Relaxed structures: Fm-3m Rh(100) on Pm-3m TmTl(100)

2 cells of Rh(100) on 1 of TmTl(100), with [010] along [010]; the film is strained by −2.3% and −2.3% in the plane and +2.0% along its normal. The learned potential PET-MAD placed the film on the substrate, for up to three pairs of terminations. DFT then relaxed up to 6 Å on each side of the interface, with the rest of the substrate held and the rest of the film rigid, and the same atoms of each slab alone.

The interface (Rh14Tl4Tm4), relaxed in r2SCAN+rVV10:
22
Lattice="3.7073 0 0 0 3.7073 0 0 0 40.32" pbc="T T F"
Tl 1.855 1.851 6.613
Tm 0.001 0 8.373
Tl 1.86 1.858 10.242
Tm 0 0 12.202
Tl 1.854 1.854 14.056
Tm 0.008 3.701 16.08
Tl 1.865 1.847 18.013
Tm 0.015 3.699 20.14
Rh 0.02 1.846 22.188
Rh 1.873 3.7 22.188
Rh 1.874 1.846 24.091
Rh 0.02 3.7 24.163
Rh 0.02 1.846 26.06
Rh 1.874 3.7 26.06
Rh 1.874 1.846 27.996
Rh 0.021 3.7 27.996
Rh 0.021 1.847 29.927
Rh 1.875 3.7 29.927
Rh 1.875 1.845 31.852
Rh 0.021 3.699 31.852
Rh 0.023 1.846 33.72
Rh 1.877 3.7 33.72

The strained slab of Fm-3m Rh(100) alone (Rh14), relaxed in r2SCAN+rVV10:
14
Lattice="3.7073 0 0 0 3.7073 0 0 0 25.6" pbc="T T F"
Rh 0.025 1.847 7.052
Rh 1.879 3.7 7.052
Rh 1.879 1.847 8.932
Rh 0.025 3.7 8.932
Rh 0.025 1.847 10.868
Rh 1.879 3.7 10.868
Rh 1.879 1.847 12.8
Rh 0.025 3.701 12.8
Rh 0.025 1.847 14.731
Rh 1.879 3.701 14.731
Rh 1.879 1.845 16.655
Rh 0.025 3.699 16.655
Rh 0.028 1.847 18.524
Rh 1.881 3.7 18.524
